Relaxed structures from a DFT study of C on O's site in HfZrO4 (Pc); polar orthorhombic phase, Hf and Zr in alternate (001) planes, at a 4-fold site of O

They can include metastable forms, forms that only their symmetry keeps from distorting, and reference structures, such as a clean host or a free molecule. Many lattices were held, and may come from another functional. Learned potentials proposed many of the starting structures, and made any amorphous part.

A supercell with the defect (1 C, 16 Hf, 63 O and 16 Zr atoms, charge +2), relaxed in r2SCAN:
96
Lattice="10.5309 0 -0.0159 -0.0154 5.0511 10.1562 5.2654 -10.1022 -0.008" pbc="T T T"
Hf 5.461 -8.982 0.004
Hf 10.712 -8.894 0.028
Hf 8.063 -6.235 -0.009
Hf 13.326 -6.247 0.026
Hf 10.663 -3.862 0.015
Hf 2.812 -1.155 0.038
O 6.673 -5.235 1.24
O 9.291 -4.858 1.238
O 6.694 -0.182 1.22
O 9.328 0.178 1.249
O 11.944 -5.244 1.253
O 4.051 -4.858 1.271
O 1.424 -0.192 1.281
O 4.063 0.187 1.291
O 5.97 -7.945 1.793
O 11.241 -7.942 1.823
O 8.595 -7.227 1.772
O 13.871 -7.221 1.813
O 5.947 -2.877 1.77
O 11.195 -2.906 1.837
O 3.315 -2.16 1.831
O 8.581 -2.161 1.783
Zr 5.118 -6.245 2.534
Zr 10.378 -6.209 2.493
Zr 7.729 -3.851 2.505
Zr 13.01 -3.888 2.5
Zr 5.115 -1.209 2.539
Zr 10.368 -1.19 2.545
Zr 7.79 1.149 2.502
Zr 2.472 1.198 2.559
O 6.549 -0.235 3.747
O 6.504 -5.229 3.784
O 11.764 -5.239 3.807
O 3.87 -4.85 3.809
O 9.133 -4.82 3.784
O 1.224 -0.192 3.833
O 9.142 0.201 3.817
O 3.863 0.177 3.909
O 7.16 -7.881 4.316
O 12.484 -7.894 4.341
O 9.802 -7.199 4.253
O 12.42 -2.881 4.339
O 15.092 -7.212 4.385
O 7.164 -2.862 4.358
O 4.527 -2.199 4.364
O 9.797 -2.186 4.368
Hf 5.498 1.222 4.862
Hf 8.063 -6.186 4.969
Hf 13.344 -6.195 5.048
Hf 5.439 -3.888 5.047
Hf 10.685 -3.891 5.048
Hf 2.735 -1.235 5.018
Hf 8.066 -1.169 5.064
Hf 10.728 1.196 5.092
O 6.705 -5.282 6.317
O 11.936 -5.234 6.344
O 9.3 -4.896 6.335
O 14.559 -4.827 6.321
O 6.575 -0.171 6.302
O 12.05 -0.123 6.336
O 9.317 0.184 6.334
C 4.294 1.52 6.657
O 3.435 2.714 6.69
O 11.246 -2.853 6.846
O 5.931 -2.941 6.894
O 8.56 -2.161 6.889
O 3.368 -1.981 6.872
O 0.669 2.192 6.925
O 8.477 2.885 6.893
O 5.653 2.076 6.95
Zr 15.601 -6.228 7.589
Zr 7.721 -3.878 7.593
Zr 13.019 -3.806 7.593
Zr 10.361 -1.181 7.614
Zr 7.726 1.145 7.613
Zr 10.398 -6.094 7.68
Zr 5.166 -1.293 7.738
Zr 2.415 1.181 7.801
O 6.495 -5.27 8.884
O 11.758 -5.169 8.874
O 9.127 -4.852 8.895
O 14.369 -4.857 8.871
O 6.481 -0.169 8.898
O 11.695 -0.192 8.924
O 3.835 0.076 8.942
O 9.073 0.195 8.875
O 7.134 -2.847 9.388
O 12.428 -2.842 9.404
O 9.793 -2.18 9.427
O 7.107 2.231 9.374
O 4.464 2.838 9.373
O 9.78 2.861 9.418
O 4.531 -2.252 9.456
O 1.878 2.193 9.544
Hf 5.402 1.172 10.14
Hf 8.058 3.876 10.13

A supercell with the defect (1 C, 16 Hf, 63 O and 16 Zr atoms, charge +2), relaxed in HSE06:
96
Lattice="10.5309 0 -0.0159 -0.0154 5.0511 10.1562 5.2654 -10.1022 -0.008" pbc="T T T"
Hf 5.461 -8.978 0.017
Hf 10.713 -8.887 0.041
Hf 13.322 -6.253 0.037
Hf 8.061 -6.239 0.003
Hf 5.415 -3.872 -0.006
Hf 10.666 -3.854 0.023
Hf 2.811 -1.161 0.048
O 6.685 -5.222 1.248
O 9.304 -4.867 1.245
O 6.71 -0.165 1.225
O 11.955 -5.233 1.26
O 4.061 -4.869 1.279
O 1.439 -0.177 1.287
O 4.077 0.176 1.3
O 9.34 0.167 1.259
O 5.987 -7.927 1.783
O 11.258 -7.92 1.806
O 8.61 -7.243 1.759
O 13.888 -7.238 1.8
O 5.961 -2.861 1.758
O 11.211 -2.888 1.823
O 3.328 -2.177 1.817
O 8.595 -2.177 1.771
Zr 5.115 -6.249 2.545
Zr 10.377 -6.207 2.5
Zr 13.009 -3.888 2.51
Zr 7.726 -3.846 2.515
Zr 5.112 -1.216 2.548
Zr 7.79 1.15 2.512
Zr 10.365 -1.193 2.556
Zr 2.473 1.203 2.568
O 6.534 -0.223 3.747
O 6.494 -5.22 3.79
O 11.751 -5.227 3.811
O 3.858 -4.863 3.813
O 9.119 -4.831 3.788
O 1.214 -0.182 3.835
O 9.127 0.187 3.82
O 3.855 0.169 3.916
O 9.791 -7.209 4.239
O 7.153 -7.87 4.303
O 12.471 -7.882 4.327
O 12.41 -2.871 4.324
O 7.152 -2.85 4.34
O 4.515 -2.213 4.344
O 15.084 -7.226 4.37
O 9.787 -2.198 4.351
Hf 5.492 1.226 4.868
Hf 8.06 -6.188 4.978
Hf 2.73 -1.239 5.025
Hf 13.344 -6.203 5.058
Hf 5.437 -3.882 5.055
Hf 10.685 -3.886 5.058
Hf 8.064 -1.173 5.073
Hf 10.731 1.2 5.105
O 6.714 -5.266 6.323
O 9.309 -4.904 6.343
O 14.57 -4.838 6.33
O 6.594 -0.154 6.31
O 12.069 -0.109 6.338
O 9.333 0.17 6.342
O 11.944 -5.226 6.353
C 4.304 1.531 6.665
O 3.44 2.705 6.689
O 11.262 -2.836 6.832
O 5.945 -2.92 6.879
O 8.575 -2.179 6.874
O 3.385 -1.995 6.86
O 5.647 2.091 6.944
O 0.681 2.209 6.913
O 8.486 2.867 6.88
Zr 15.601 -6.23 7.601
Zr 7.716 -3.874 7.601
Zr 13.015 -3.81 7.602
Zr 10.357 -1.188 7.627
Zr 7.725 1.145 7.626
Zr 10.393 -6.091 7.692
Zr 5.164 -1.3 7.758
Zr 2.422 1.184 7.804
O 6.478 -5.255 8.888
O 11.742 -5.156 8.876
O 9.111 -4.864 8.898
O 14.353 -4.87 8.874
O 6.464 -0.156 8.902
O 11.68 -0.174 8.922
O 3.819 0.062 8.946
O 9.056 0.181 8.877
O 7.12 -2.829 9.369
O 12.418 -2.827 9.385
O 4.521 -2.267 9.442
O 9.783 -2.192 9.413
O 7.1 2.242 9.36
O 4.458 2.833 9.366
O 9.771 2.85 9.403
O 1.87 2.207 9.525
Hf 8.057 3.87 10.14

A supercell with the defect (1 C, 16 Hf, 63 O and 16 Zr atoms, charge +2), relaxed in PBEsol:
96
Lattice="10.5309 0 -0.0159 -0.0154 5.0511 10.1562 5.2654 -10.1022 -0.008" pbc="T T T"
Hf 5.46 -8.98 -0.001
Hf 10.712 -8.891 0.028
Hf 8.064 -6.237 -0.009
Hf 13.326 -6.249 0.028
Hf 10.663 -3.863 0.017
Hf 2.813 -1.155 0.035
O 6.674 -5.234 1.247
O 9.292 -4.861 1.248
O 6.693 -0.182 1.228
O 11.944 -5.244 1.264
O 4.052 -4.86 1.28
O 1.423 -0.192 1.287
O 4.062 0.186 1.294
O 9.328 0.176 1.256
O 5.975 -7.939 1.788
O 11.246 -7.939 1.822
O 8.602 -7.231 1.771
O 13.877 -7.228 1.81
O 5.952 -2.873 1.767
O 11.201 -2.902 1.834
O 3.321 -2.166 1.825
O 8.587 -2.166 1.78
Zr 5.116 -6.245 2.534
Zr 10.376 -6.21 2.496
Zr 7.726 -3.853 2.506
Zr 13.008 -3.89 2.501
Zr 5.112 -1.207 2.536
Zr 10.367 -1.188 2.542
Zr 7.788 1.144 2.502
Zr 2.469 1.196 2.554
O 6.55 -0.24 3.749
O 6.502 -5.229 3.787
O 11.762 -5.24 3.813
O 3.868 -4.847 3.814
O 9.132 -4.821 3.787
O 1.223 -0.19 3.835
O 9.141 0.201 3.821
O 3.862 0.179 3.903
O 7.162 -7.884 4.31
O 12.487 -7.896 4.333
O 9.802 -7.199 4.257
O 12.42 -2.881 4.333
O 15.092 -7.209 4.378
O 7.165 -2.865 4.354
O 4.528 -2.194 4.362
O 9.797 -2.185 4.361
Hf 5.5 1.217 4.858
Hf 8.062 -6.186 4.969
Hf 13.345 -6.196 5.048
Hf 5.44 -3.887 5.048
Hf 10.686 -3.891 5.049
Hf 2.735 -1.232 5.016
Hf 8.07 -1.171 5.063
Hf 10.73 1.198 5.092
O 6.703 -5.276 6.324
O 9.296 -4.899 6.342
O 14.559 -4.828 6.33
O 6.578 -0.167 6.308
O 12.046 -0.124 6.345
O 9.318 0.184 6.342
O 11.936 -5.232 6.353
C 4.306 1.52 6.672
O 3.442 2.701 6.687
O 11.246 -2.851 6.845
O 5.934 -2.93 6.894
O 8.567 -2.164 6.886
O 3.364 -1.986 6.87
O 5.649 2.075 6.949
O 0.676 2.2 6.918
O 8.48 2.878 6.89
Zr 15.597 -6.227 7.589
Zr 7.716 -3.875 7.593
Zr 13.014 -3.807 7.594
Zr 10.362 -1.179 7.612
Zr 7.724 1.14 7.613
Zr 10.394 -6.087 7.682
Zr 5.153 -1.279 7.726
Zr 2.413 1.179 7.802
O 6.491 -5.272 8.886
O 11.757 -5.168 8.879
O 9.126 -4.85 8.897
O 14.366 -4.857 8.875
O 6.477 -0.172 8.9
O 11.694 -0.194 8.93
O 3.832 0.077 8.948
O 9.07 0.194 8.878
O 7.142 -2.857 9.39
O 12.429 -2.845 9.399
O 4.534 -2.248 9.443
O 9.795 -2.177 9.422
O 7.107 2.228 9.368
O 4.464 2.84 9.364
O 9.78 2.861 9.411
O 1.876 2.192 9.538
Hf 5.403 1.172 10.139
Hf 8.058 3.873 10.13

A supercell with the defect (1 C, 16 Hf, 63 O and 16 Zr atoms, charge +2), relaxed in RPBE:
96
Lattice="10.5309 0 -0.0159 -0.0154 5.0511 10.1562 5.2654 -10.1022 -0.008" pbc="T T T"
Hf 10.712 -8.897 0.018
Hf 13.334 -6.249 0.014
Hf 10.664 -3.868 0.006
Hf 2.811 -1.155 0.029
O 11.931 -5.259 1.248
O 6.659 -5.248 1.235
O 9.276 -4.847 1.234
O 6.675 -0.199 1.219
O 9.313 0.189 1.242
O 4.038 -4.847 1.265
O 1.405 -0.208 1.277
O 4.045 0.2 1.285
O 5.953 -7.955 1.809
O 11.227 -7.96 1.849
O 8.583 -7.213 1.797
O 13.857 -7.21 1.831
O 5.933 -2.89 1.791
O 8.569 -2.149 1.805
O 11.183 -2.919 1.855
O 3.302 -2.147 1.857
Zr 5.113 -6.241 2.522
Zr 10.374 -6.208 2.484
Zr 7.724 -3.855 2.494
Zr 13.003 -3.894 2.489
Zr 5.11 -1.204 2.526
Zr 10.365 -1.185 2.531
Zr 7.786 1.144 2.492
Zr 2.462 1.193 2.543
O 6.56 -0.255 3.738
O 11.774 -5.254 3.797
O 6.51 -5.241 3.773
O 3.879 -4.83 3.799
O 9.142 -4.805 3.773
O 1.23 -0.204 3.822
O 9.153 0.216 3.807
O 3.865 0.193 3.893
O 7.177 -7.901 4.325
O 9.826 -7.174 4.275
O 12.509 -7.92 4.36
O 15.11 -7.188 4.397
O 7.186 -2.887 4.378
O 12.443 -2.902 4.357
O 4.555 -2.166 4.395
O 9.818 -2.163 4.387
Hf 5.495 1.217 4.849
Hf 8.063 -6.186 4.958
Hf 13.344 -6.194 5.038
Hf 5.44 -3.889 5.042
Hf 10.685 -3.893 5.041
Hf 2.739 -1.23 5.009
Hf 8.067 -1.17 5.055
Hf 10.726 1.197 5.079
O 6.69 -5.293 6.315
O 11.922 -5.248 6.339
O 9.282 -4.891 6.333
O 14.544 -4.815 6.318
O 6.552 -0.186 6.295
O 12.027 -0.139 6.334
O 9.299 0.199 6.329
C 4.289 1.503 6.653
O 3.431 2.706 6.7
O 5.915 -2.949 6.926
O 11.227 -2.871 6.871
O 8.545 -2.146 6.912
O 3.342 -1.97 6.89
O 0.661 2.182 6.938
O 8.467 2.895 6.914
O 5.646 2.054 6.98
Zr 15.6 -6.226 7.577
Zr 7.716 -3.88 7.586
Zr 13.016 -3.81 7.582
Zr 10.358 -1.176 7.598
Zr 7.725 1.14 7.6
Zr 10.395 -6.092 7.668
Zr 5.15 -1.261 7.693
Zr 2.406 1.167 7.789
O 6.506 -5.293 8.871
O 11.771 -5.189 8.865
O 9.139 -4.841 8.883
O 14.38 -4.843 8.859
O 6.495 -0.194 8.884
O 11.708 -0.218 8.916
O 3.848 0.094 8.929
O 9.087 0.21 8.864
O 7.174 -2.893 9.423
O 12.452 -2.871 9.422
O 9.816 -2.159 9.441
O 7.131 2.203 9.39
O 4.488 2.861 9.392
O 9.802 2.882 9.433
O 4.56 -2.222 9.458
O 1.901 2.167 9.553
Hf 5.444 -3.927 10.141
Hf 8.049 -1.188 10.136
Hf 5.406 1.167 10.128
Hf 8.06 3.875 10.121
